Relaxed crystal structures

ScC8 (P6/mmm), relaxed in r2SCAN:
{"group": "P6/mmm", "cell": {"a": 4.992, "c": 3.923}, "sites": [["Sc", "1a", 0, 0, 0], ["C", "6m", 0.1681, 0.3362, 0.5], ["C", "2d", "1/3", "2/3", 0.5]]}

Tl2Sc4N3 (P-3m1), relaxed in r2SCAN:
{"group": "P-3m1", "cell": {"a": 3.27, "c": 15.083}, "sites": [["N", "1a", 0, 0, 0], ["Sc", "2d", "1/3", "2/3", 0.0818], ["N", "2d", "2/3", "1/3", 0.1756], ["Sc", "2c", 0, 0, 0.2455], ["Tl", "2d", "1/3", "2/3", 0.4129]]}

Sc4Pb2CN2 (P-3m1), relaxed in r2SCAN:
{"group": "P-3m1", "cell": {"a": 3.298, "c": 16.627}, "sites": [["C", "1a", 0, 0, 0], ["Sc", "2d", "1/3", "2/3", 0.0751], ["N", "2d", "2/3", "1/3", 0.1682], ["Sc", "2c", 0, 0, 0.2279], ["Pb", "2d", "1/3", "2/3", 0.3967]]}

Sc4Sn2N3 (P-3m1), relaxed in r2SCAN:
{"group": "P-3m1", "cell": {"a": 3.223, "c": 15.61}, "sites": [["N", "1a", 0, 0, 0], ["Sc", "2d", "1/3", "2/3", 0.0803], ["N", "2d", "2/3", "1/3", 0.1689], ["Sc", "2c", 0, 0, 0.2416], ["Sn", "2d", "1/3", "2/3", 0.404]]}

NaSc4N3 (R-3m), relaxed in r2SCAN:
{"group": "R-3m", "cell": {"a": 3.214, "c": 41.778}, "sites": [["Na", "3a", 0, 0, 0], ["N", "3b", 0, 0, 0.5], ["Sc", "6c", 0, 0, 0.1367], ["N", "6c", 0, 0, 0.2301], ["Sc", "6c", 0, 0, 0.4099]]}

NaSc5N5 (P4/mmm), relaxed in r2SCAN:
{"group": "P4/mmm", "cell": {"a": 3.169, "c": 14.116}, "sites": [["Na", "1b", 0, 0, 0.5], ["N", "1a", 0, 0, 0], ["Sc", "1c", 0.5, 0.5, 0], ["Sc", "2g", 0, 0, 0.1585], ["N", "2h", 0.5, 0.5, 0.1605], ["N", "2g", 0, 0, 0.3189], ["Sc", "2h", 0.5, 0.5, 0.3137]]}

Sc5GaN5 (P4/mmm), relaxed in r2SCAN:
{"group": "P4/mmm", "cell": {"a": 3.17, "c": 13.08}, "sites": [["Ga", "1b", 0, 0, 0.5], ["N", "1a", 0, 0, 0], ["Sc", "1c", 0.5, 0.5, 0], ["Sc", "2g", 0, 0, 0.1711], ["N", "2h", 0.5, 0.5, 0.1733], ["N", "2g", 0, 0, 0.3395], ["Sc", "2h", 0.5, 0.5, 0.3428]]}

Sc6GaN6 (I4/mmm), relaxed in r2SCAN:
{"group": "I4/mmm", "cell": {"a": 3.172, "c": 30.605}, "sites": [["Ga", "2a", 0, 0, 0], ["N", "4e", 0, 0, 0.0681], ["Sc", "4e", 0, 0, 0.1403], ["N", "4e", 0, 0, 0.2133], ["Sc", "4e", 0, 0, 0.2866], ["N", "4e", 0, 0, 0.3609], ["Sc", "4e", 0, 0, 0.433]]}

Sc6GaN6 (P4/nmm), relaxed in r2SCAN:
{"group": "P4/nmm", "origin": 2, "cell": {"a": 3.167, "c": 31.955}, "sites": [["Ga", "2c", 0.25, 0.25, 0.0451], ["N", "2c", 0.25, 0.25, 0.113], ["Sc", "2c", 0.25, 0.25, 0.1837], ["N", "2c", 0.25, 0.25, 0.2531], ["Sc", "2c", 0.25, 0.25, 0.3241], ["N", "2c", 0.25, 0.25, 0.3942], ["Sc", "2c", 0.25, 0.25, 0.4648], ["N", "2c", 0.25, 0.25, 0.5352], ["Sc", "2c", 0.25, 0.25, 0.6055], ["N", "2c", 0.25, 0.25, 0.6763], ["Sc", "2c", 0.25, 0.25, 0.7461], ["N", "2c", 0.25, 0.25, 0.818], ["Sc", "2c", 0.25, 0.25, 0.8857]]}

Sc6GaN6 (P4/nmm), relaxed in r2SCAN:
{"group": "P4/nmm", "origin": 2, "cell": {"a": 3.21, "c": 29.58}, "sites": [["Ga", "2c", 0.25, 0.25, 0.0174], ["N", "2c", 0.25, 0.25, 0.0834], ["Sc", "2c", 0.25, 0.25, 0.1617], ["N", "2c", 0.25, 0.25, 0.2346], ["Sc", "2c", 0.25, 0.25, 0.3118], ["N", "2c", 0.25, 0.25, 0.3864], ["Sc", "2c", 0.25, 0.25, 0.4623], ["N", "2c", 0.25, 0.25, 0.5379], ["Sc", "2c", 0.25, 0.25, 0.613], ["N", "2c", 0.25, 0.25, 0.6895], ["Sc", "2c", 0.25, 0.25, 0.7633], ["N", "2c", 0.25, 0.25, 0.8415], ["Sc", "2c", 0.25, 0.25, 0.9129]]}
